Relaxed structures from a DFT study of a Ge dangling bond (backed by two Si and one Ge) near the interface of SiO2 on relaxed Si0.5Ge0.5(001)

They can include metastable forms and reference structures, such as a clean host or a free molecule. Learned potentials proposed many of the starting structures, and made any amorphous part.

A periodic cell (Ge47H3O72Si89, charge +1), relaxed in HSE06:
211
Lattice="11.1006 0 0 0 11.1006 0 0.0499 0.6202 30.3851" pbc="T T T"
O 10.451 5.542 0.158
O 10.956 0.358 0.354
O 5.379 9.182 0.428
Ge 6.653 1.154 0.53
Ge 1.695 7.318 0.5
O 3.548 10.955 0.468
Si 4.706 4.79 0.728
Si 0.966 1.471 0.8
Si 6.625 6.299 0.766
Si 9.935 10.269 0.824
Si 9.528 4.451 0.924
Si 5.861 8.302 1.724
Si 2.717 0.329 1.827
Ge 5.642 2.928 1.922
Si 2.86 5.741 1.898
Ge 0.119 8.564 1.94
Si 8.239 0.158 2.058
Ge 10.987 3.036 2.118
Si 8.205 5.649 2.344
Ge 4.241 7.188 3.239
Ge 4.134 1.595 3.296
Si 1.468 4.381 3.319
Si 6.99 9.739 3.311
Si 1.543 9.902 3.307
Ge 9.742 7.18 3.361
Ge 9.604 1.571 3.464
Si 6.944 4.162 3.558
Ge 5.54 11.179 4.643
Ge 0.046 0.125 4.697
Si 2.798 2.995 4.715
Ge 0.043 5.716 4.723
Ge 5.519 5.679 4.736
Si 2.869 8.539 4.703
Si 8.38 8.526 4.774
Si 8.336 2.919 4.932
Ge 1.443 1.562 6.095
Si 4.124 4.338 6.143
Ge 1.474 7.127 6.093
Ge 7.004 7.074 6.106
Si 4.171 9.884 6.12
Si 9.739 9.887 6.134
Ge 6.941 1.453 6.154
Si 9.745 4.348 6.159
Ge 0.053 2.97 7.514
Ge 5.557 2.951 7.5
Si 2.777 5.696 7.514
Si 8.355 5.685 7.518
Ge 0.052 8.524 7.509
Ge 5.597 8.522 7.487
Si 2.801 11.241 7.492
Si 8.358 11.205 7.527
Ge 4.146 1.549 8.902
Ge 9.721 1.543 8.886
Si 1.442 4.332 8.908
Si 6.996 4.308 8.886
Ge 4.164 7.11 8.871
Ge 9.711 7.107 8.894
Si 1.46 9.884 8.902
Si 6.996 9.866 8.902
Si 2.806 2.979 10.281
Si 8.368 2.955 10.264
Ge 5.569 5.681 10.257
Ge 11.111 5.671 10.279
Si 2.818 8.512 10.278
Si 8.336 8.512 10.276
Ge 0.046 11.242 10.295
Ge 5.591 11.243 10.283
Si 9.693 9.87 11.636
Ge 1.469 1.58 11.69
Ge 7.018 1.574 11.678
Si 4.16 4.339 11.661
Si 9.706 4.301 11.665
Ge 1.45 7.068 11.652
Ge 6.967 7.104 11.664
Si 4.183 9.874 11.655
Ge 5.607 3.033 13.046
Si 8.325 5.655 13.015
Ge 11.099 8.486 12.981
Si 8.374 11.232 13.045
Si 2.863 11.254 13.029
Ge 0.039 3 13.089
Si 2.786 5.646 13.073
Ge 5.546 8.504 13.08
Si 1.411 9.88 14.272
Ge 4.269 1.574 14.422
Ge 9.742 1.551 14.445
Ge 9.689 7.022 14.385
Si 7.034 9.847 14.405
Si 1.474 4.289 14.536
Si 6.936 4.461 14.491
Ge 4.079 7.088 14.466
Si 2.638 8.525 15.732
Si 8.293 2.965 15.757
Si 8.386 8.475 15.767
Ge 0.102 11.209 15.769
Ge 5.726 11.239 15.81
Si 2.84 2.86 15.888
Ge 0.122 5.785 15.932
Ge 5.517 5.836 15.96
Ge 3.763 10.259 16.87
Si 2.025 0.847 16.973
Si 10.187 9.422 16.955
Ge 9.601 4.429 17.133
Si 0.845 7.793 17.113
Si 7.125 1.553 17.186
Si 4.219 4.257 17.239
Si 6.937 7.344 17.254
O 8.372 0.953 18.095
O 7.656 6.221 18.197
O 3.259 5.073 18.334
O 6.369 8.461 18.314
H 3.947 9.88 18.332
Si 5.479 2.638 18.421
O 9.78 9.857 18.491
O 1.826 0.746 18.628
O 4.314 1.559 18.825
O 1.044 7.659 18.754
Si 8.765 5.518 19.126
Si 8.903 11.007 19.213
O 0.848 5.18 19.467
Si 2.874 1.555 19.564
O 2.208 3.009 19.592
Si 2.341 4.587 19.582
O 9.832 6.615 19.632
O 6.168 3.124 19.8
Si 0.339 6.676 19.83
Si 6.532 9.1 19.799
O 7.571 10.33 19.834
O 9.835 0.666 20.31
O 5.085 9.624 20.323
O 8.073 4.788 20.378
Si 6.634 4.208 20.882
O 5.516 5.367 20.924
O 7.044 7.975 20.861
O 2.937 5.025 21.001
O 3.132 1.049 21.055
O 3.871 7.431 21.083
O 0.694 7.08 21.337
Si 4.143 5.915 21.566
Si 4.291 8.917 21.558
Si 10.395 11.397 21.797
O 2.997 9.747 22.011
O 9.928 9.872 22.001
O 0.893 11.433 22.048
Si 2.489 11.273 22.242
O 6.808 3.457 22.278
Si 6.809 7.973 22.472
O 5.39 8.726 22.75
O 9.7 1.251 22.881
Si 0.51 6.855 22.928
O 6.819 6.466 23.029
O 4.129 5.8 23.171
O 7.968 8.733 23.244
O 10.999 5.408 23.279
Si 9.518 9.089 23.341
O 10.532 7.877 23.512
O 3.038 0.645 23.682
O 1.91 7.06 23.687
Si 6.484 3.048 23.808
O 5.098 2.248 23.916
Si 9.211 1.948 24.25
O 9.764 3.435 24.23
O 7.605 2.008 24.303
Si 3.171 6.328 24.371
Si 10.072 4.961 24.529
Si 7.119 5.916 24.53
O 9.615 9.975 24.645
Si 3.995 1.41 24.746
O 6.483 4.429 24.666
O 8.716 5.822 24.67
O 2.742 5.06 25.25
O 3.938 7.396 25.295
O 3.089 2.483 25.525
O 9.736 1.222 25.591
O 6.509 6.977 25.594
O 4.667 11.523 25.849
O 10.862 5.113 25.918
Si 10.131 10.791 25.894
O 0.636 10.64 26.033
Si 3.146 3.896 26.282
Si 5.175 7.572 26.324
O 5.238 9.129 26.764
O 4.582 4.169 26.963
Si 4.483 10.523 27.125
O 9.451 10.197 27.235
O 2.893 10.289 27.32
Si 1.421 10.903 27.426
O 2.123 3.86 27.501
Si 10.597 5.034 27.501
O 1.353 1.379 27.703
O 4.958 6.682 27.655
O 9.097 5.544 27.843
O 10.786 3.509 28.054
Si 5.146 5.14 28.119
O 0.562 6.032 28.209
Si 1.157 2.856 28.286
O 6.692 4.701 28.28
Si 10.145 9.678 28.598
O 0.604 10.152 28.602
O 5.007 11.128 28.551
O 10.201 8.086 28.776
Si 7.966 5.387 28.982
Si 0.164 7.032 29.419
O 4.404 4.993 29.549
H 7.43 2.293 29.683
O 7.438 6.781 29.663
O 1.559 2.837 29.842
O 9.325 10.313 29.829
O 8.58 4.437 30.16
Si 5.055 11.252 30.188
H 2.778 8.934 30.364

A periodic cell (Ge94H8O144Si178), relaxed in HSE06:
424
Lattice="11.1006 11.1006 0 -11.1006 11.1006 0 0.0499 0.6202 30.3851" pbc="T T T"
O -0.667 5.555 0.143
O -0.667 16.656 0.143
O -0.147 0.356 0.347
O -0.147 11.457 0.347
O -5.726 9.18 0.424
O 5.375 9.18 0.424
Ge 1.686 7.32 0.503
O -7.554 10.956 0.467
O 3.546 10.956 0.467
Ge -4.452 12.257 0.531
Ge 6.649 12.257 0.531
Ge 1.686 18.421 0.503
Si 4.7 4.79 0.726
Si 4.7 15.891 0.726
Si 0.964 1.469 0.795
Si -4.478 6.302 0.766
Si -1.171 10.272 0.824
Si 9.93 10.272 0.824
Si 0.964 12.569 0.795
Si -4.478 17.402 0.766
Si -1.576 4.458 0.919
Si -1.576 15.559 0.919
Si -5.247 8.303 1.727
Si 5.854 8.303 1.727
Si -8.388 11.429 1.829
Si 2.713 11.429 1.829
Si 2.854 5.741 1.897
Ge 0.104 8.562 1.942
Ge -5.471 14.029 1.924
Ge 5.63 14.029 1.924
Si 2.854 16.842 1.897
Ge 0.104 19.663 1.942
Ge -0.117 3.04 2.105
Si -2.864 11.267 2.06
Si 8.236 11.267 2.06
Ge -0.117 14.14 2.105
Si -2.897 5.654 2.341
Si -2.897 16.754 2.341
Ge -6.871 7.194 3.239
Ge 4.23 7.194 3.239
Si 1.459 4.378 3.314
Si -4.111 9.739 3.306
Si 6.989 9.739 3.306
Si -9.564 9.899 3.302
Si 1.537 9.899 3.302
Ge -6.979 12.7 3.3
Ge 4.122 12.7 3.3
Si 1.459 15.478 3.314
Ge -1.369 7.184 3.371
Ge -1.369 18.284 3.371
Ge -1.501 1.584 3.463
Ge -1.501 12.684 3.463
Si -4.16 15.266 3.55
Si 6.94 15.266 3.55
Ge -5.562 11.183 4.642
Ge 5.539 11.183 4.642
Ge 0.045 0.131 4.695
Si 2.785 2.999 4.722
Ge -5.584 5.686 4.733
Ge 0.039 5.716 4.724
Ge 5.517 5.686 4.733
Si -8.245 8.54 4.709
Si 2.856 8.54 4.709
Ge 0.045 11.231 4.695
Si 2.786 14.1 4.722
Ge 0.039 16.817 4.724
Si -2.732 8.53 4.783
Si 8.369 8.529 4.783
Si -2.774 2.924 4.932
Si -2.774 14.025 4.932
Ge 1.435 1.563 6.102
Si 4.116 4.348 6.139
Ge -4.105 7.075 6.115
Ge 1.467 7.128 6.1
Si -6.938 9.89 6.117
Si -1.367 9.896 6.132
Si 4.163 9.89 6.117
Si 9.733 9.896 6.132
Ge 1.435 12.664 6.102
Si 4.116 15.449 6.139
Ge -4.105 18.176 6.115
Ge 1.467 18.228 6.1
Si -1.366 4.353 6.159
Ge -4.165 12.557 6.158
Ge 6.936 12.557 6.158
Si -1.366 15.454 6.159
Ge 0.04 2.973 7.518
Si -2.749 5.689 7.529
Si 2.775 5.7 7.523
Ge -5.519 8.527 7.49
Ge 0.038 8.528 7.513
Ge 5.582 8.527 7.49
Si -8.303 11.245 7.501
Si -2.743 11.212 7.533
Si 2.798 11.245 7.501
Si 8.357 11.212 7.533
Ge -5.554 14.058 7.502
Ge 0.04 14.073 7.518
Ge 5.547 14.058 7.502
Si -2.749 16.789 7.529
Si 2.775 16.801 7.523
Ge 0.038 19.628 7.513
Si -4.111 4.308 8.891
Si 1.434 4.332 8.907
Ge -1.397 7.112 8.906
Ge 4.157 7.115 8.882
Si -9.65 9.886 8.905
Si -4.109 9.866 8.899
Si 1.45 9.886 8.905
Si 6.991 9.866 8.899
Ge -6.962 12.659 8.91
Ge -1.387 12.653 8.897
Ge 4.139 12.659 8.91
Ge 9.713 12.653 8.897
Si -4.111 15.409 8.891
Si 1.434 15.433 8.907
Ge -1.397 18.213 8.906
Ge 4.157 18.215 8.882
Ge 0.007 5.671 10.288
Si -2.778 8.517 10.286
Si 2.804 8.513 10.289
Si 8.323 8.517 10.286
Ge -5.508 11.25 10.285
Ge 0.04 11.248 10.3
Ge 5.593 11.25 10.285
Si -8.308 14.084 10.292
Si -2.742 14.06 10.281
Si 2.793 14.084 10.292
Si 8.358 14.06 10.281
Ge -5.534 16.787 10.264
Ge 0.007 16.771 10.288
Ge 5.567 16.787 10.264
Si 2.804 19.614 10.289
Ge 0.04 22.349 10.3
Si -1.413 9.878 11.638
Si -1.413 20.978 11.638
Si -1.402 4.308 11.681
Ge -4.135 7.1 11.676
Ge 1.443 7.068 11.667
Si -6.924 9.881 11.653
Si 4.176 9.881 11.653
Ge -9.649 12.69 11.704
Ge -4.09 12.673 11.695
Ge 1.452 12.69 11.704
Ge 7.011 12.673 11.695
Si -6.948 15.444 11.663
Si -1.402 15.409 11.681
Si 4.153 15.444 11.663
Ge -4.135 18.2 11.676
Ge 1.443 18.168 11.667
Si -2.779 5.667 13.035
Ge -0.028 8.48 12.986
Si -8.245 11.26 13.031
Si 2.856 11.259 13.031
Si -2.779 16.768 13.035
Ge -0.028 19.58 12.986
Ge 0.028 3.002 13.116
Si 2.781 5.642 13.086
Ge -5.566 8.507 13.08
Ge 5.535 8.507 13.08
Si -2.723 11.236 13.061
Si 8.378 11.236 13.061
Ge -5.5 14.147 13.056
Ge 0.028 14.102 13.116
Ge 5.601 14.147 13.056
Si 2.781 16.743 13.086
Si 1.399 9.88 14.26
Si 1.399 20.981 14.26
Ge -1.388 7.005 14.412
Si -4.069 9.838 14.408
Si 7.032 9.838 14.408
Ge -6.838 12.68 14.426
Ge 4.262 12.68 14.426
Ge -1.388 18.105 14.412
Ge 4.068 7.098 14.471
Ge -1.394 12.672 14.479
Ge 9.707 12.672 14.479
Si -4.158 15.543 14.507
Si 6.943 15.543 14.507
Ge 4.068 18.198 14.471
Si 1.457 4.316 14.562
Si 1.457 15.417 14.562
Si 2.613 8.527 15.732
Si 2.613 19.627 15.732
Si -2.718 8.459 15.769
Ge -5.381 11.235 15.807
Ge 0.096 11.209 15.761
Ge 5.719 11.235 15.807
Si -2.782 14.132 15.808
Si 8.319 14.132 15.808
Si -2.717 19.559 15.769
Ge 0.096 22.309 15.761
Si -8.269 13.967 15.891
Si 2.832 13.967 15.891
Ge 0.049 5.735 15.963
Ge 5.517 5.839 15.956
Ge 0.049 16.836 15.963
Ge 5.517 16.939 15.956
Si -0.911 9.41 16.945
Ge -7.35 10.259 16.86
Ge 3.75 10.259 16.86
Si -0.911 20.51 16.945
Si -9.081 11.952 16.965
Si 2.019 11.952 16.965
Si 0.819 7.754 17.092
Si 0.819 18.854 17.092
Si -3.972 12.663 17.158
Si 7.129 12.663 17.158
Si -6.879 15.362 17.239
Si 4.221 15.362 17.239
Ge -1.277 4.15 17.327
Si -4.146 7.311 17.264
Si 6.954 7.311 17.264
Ge -1.277 15.251 17.327
H -0.289 3.077 17.805
H -0.289 14.178 17.805
O -2.75 12.039 18.09
O 8.351 12.039 18.09
O -3.453 6.192 18.209
O -3.453 17.292 18.209
O -4.721 8.447 18.312
O 6.38 8.447 18.312
H -7.164 9.875 18.322
H 3.936 9.875 18.322
O 3.275 5.07 18.356
Si -5.618 13.734 18.404
Si 5.483 13.734 18.404
O 3.275 16.17 18.356
O -1.309 9.859 18.483
O -1.309 20.959 18.483
O -9.28 11.853 18.624
O 1.821 11.853 18.624
O 1.035 7.656 18.741
O 1.035 18.757 18.741
O -6.788 12.654 18.804
O 4.313 12.654 18.804
Si -2.302 5.449 19.058
Si -2.302 16.55 19.058
Si -2.197 11.002 19.198
Si 8.904 11.002 19.198
O 0.874 5.19 19.513
O 0.874 16.291 19.513
O 2.224 3.007 19.621
Si 2.357 4.586 19.602
O -1.275 6.588 19.605
Si -8.22 12.653 19.551
Si 2.881 12.653 19.551
O 2.224 14.108 19.621
Si 2.357 15.686 19.602
O -1.275 17.689 19.605
Si 0.323 6.68 19.818
Si -4.554 9.085 19.79
Si 6.546 9.085 19.79
O -3.514 10.313 19.842
O 7.587 10.313 19.842
O -4.957 14.21 19.804
O 6.144 14.21 19.804
Si 0.323 17.781 19.818
O -3.009 4.758 20.349
O -6 9.613 20.323
O 5.101 9.613 20.323
O -1.266 11.762 20.303
O 9.835 11.762 20.303
O -3.009 15.859 20.349
O -4.048 7.966 20.862
O 7.053 7.966 20.862
Si -4.443 15.302 20.856
Si 6.658 15.302 20.856
O -5.558 16.468 20.927
O 5.543 16.468 20.927
O 2.962 5.012 21.026
O -7.949 12.13 21.039
O 3.151 12.13 21.039
O 2.962 16.113 21.026
O 3.889 7.421 21.1
O 3.889 18.522 21.1
O 0.661 7.12 21.329
O 0.661 18.22 21.329
Si 4.171 5.903 21.571
Si -6.789 8.91 21.559
Si 4.312 8.91 21.559
Si 4.171 17.004 21.571
Si -0.693 11.4 21.781
Si 10.407 11.4 21.781
O -8.084 9.738 22.022
O 3.017 9.738 22.022
O -1.173 9.882 22.012
O -10.193 11.419 22.032
O 0.907 11.419 22.032
O -1.173 20.983 22.012
Si -8.597 11.265 22.226
Si 2.504 11.265 22.226
O -4.277 14.558 22.267
O 6.823 14.558 22.267
Si -4.278 7.963 22.467
Si 6.822 7.963 22.467
O -5.689 8.727 22.756
O 5.411 8.727 22.756
Si 0.513 6.881 22.915
O -1.361 12.37 22.874
O 9.74 12.37 22.874
Si 0.513 17.981 22.915
O -4.282 6.459 23.033
O -4.282 17.559 23.033
O 4.159 5.79 23.181
O -3.109 8.699 23.248
O 7.992 8.699 23.248
O 4.159 16.891 23.181
O -0.114 5.44 23.275
O -0.114 16.54 23.275
Si -1.573 9.098 23.351
Si -1.573 20.199 23.351
O -0.52 7.922 23.554
O -0.52 19.022 23.554
O 1.929 7.05 23.657
O -8.057 11.75 23.67
O 3.044 11.75 23.67
O 1.929 18.151 23.657
Si -4.599 14.145 23.788
Si 6.501 14.145 23.788
O -5.988 13.346 23.911
O 5.113 13.346 23.911
O -1.346 3.458 24.221
Si -1.873 13.062 24.233
Si 9.228 13.062 24.233
O -1.346 14.558 24.221
O -3.481 13.097 24.283
O 7.62 13.097 24.283
Si 3.18 6.323 24.357
Si 3.18 17.424 24.357
Si -1.032 4.983 24.523
Si -3.982 5.912 24.53
Si -1.032 16.083 24.523
Si -3.982 17.013 24.53
O -2.384 5.845 24.685
O -1.526 9.999 24.651
Si -7.097 12.512 24.731
Si 4.003 12.512 24.731
O -4.594 15.516 24.666
O 6.506 15.516 24.666
O -2.384 16.946 24.685
O -1.525 21.1 24.651
O 2.739 5.061 25.244
O 2.739 16.162 25.244
O 3.928 7.396 25.296
O 3.928 18.497 25.296
O -8.001 13.585 25.516
O 3.099 13.585 25.516
O -4.602 6.965 25.599
O -1.343 12.348 25.583
O 9.758 12.348 25.583
O -4.602 18.066 25.599
O -6.431 11.524 25.842
O 4.669 11.524 25.842
O -0.237 5.118 25.914
Si -0.975 10.81 25.887
Si 10.126 10.81 25.887
O -0.237 16.219 25.914
O 0.629 10.633 26.022
O 0.629 21.734 26.022
Si 3.148 3.898 26.272
Si -5.934 7.571 26.32
Si 5.167 7.571 26.32
Si 3.148 14.998 26.272
O -5.866 9.129 26.759
O 5.235 9.129 26.759
O -6.52 15.277 26.958
O 4.581 15.277 26.958
Si -6.619 10.524 27.116
Si 4.481 10.524 27.116
O -1.651 10.229 27.237
O 9.45 10.229 27.237
O -8.21 10.293 27.307
O 2.89 10.292 27.307
Si -9.683 10.905 27.412
Si 1.418 10.905 27.412
O 2.125 3.857 27.493
Si -0.504 5.039 27.495
O 2.125 14.958 27.493
Si -0.504 16.139 27.495
O 4.946 6.689 27.658
O -9.755 12.482 27.682
O 1.346 12.482 27.682
O 4.946 17.79 27.658
O -2.005 5.548 27.84
O -2.005 16.649 27.84
O -0.314 3.515 28.049
O -0.314 14.615 28.049
Si -5.959 16.247 28.117
Si 5.141 16.247 28.117
O 0.562 6.035 28.205
O 0.562 17.136 28.205
Si 1.156 2.856 28.276
Si 1.156 13.957 28.276
O -4.412 15.812 28.275
O 6.689 15.812 28.275
O -6.1 11.127 28.546
O 5.001 11.127 28.546
Si -0.955 9.689 28.592
O 0.605 10.161 28.595
Si -0.955 20.79 28.592
O 0.605 21.261 28.595
O -0.897 8.095 28.751
O -0.897 19.195 28.751
Si -3.137 5.395 28.979
Si -3.138 16.495 28.979
Si 0.16 7.041 29.409
Si 0.16 18.142 29.409
O 4.401 4.991 29.546
O 4.401 16.092 29.546
O -3.666 6.789 29.659
H -3.681 13.399 29.68
H 7.42 13.399 29.68
O -3.666 17.89 29.659
O 1.56 2.826 29.831
O -1.776 10.312 29.827
O 9.325 10.312 29.827
O 1.559 13.927 29.831
O -2.526 4.442 30.156
Si -6.048 11.251 30.186
Si 5.052 11.251 30.186
O -2.526 15.543 30.156
H 2.767 8.937 30.363
H 2.767 20.038 30.363
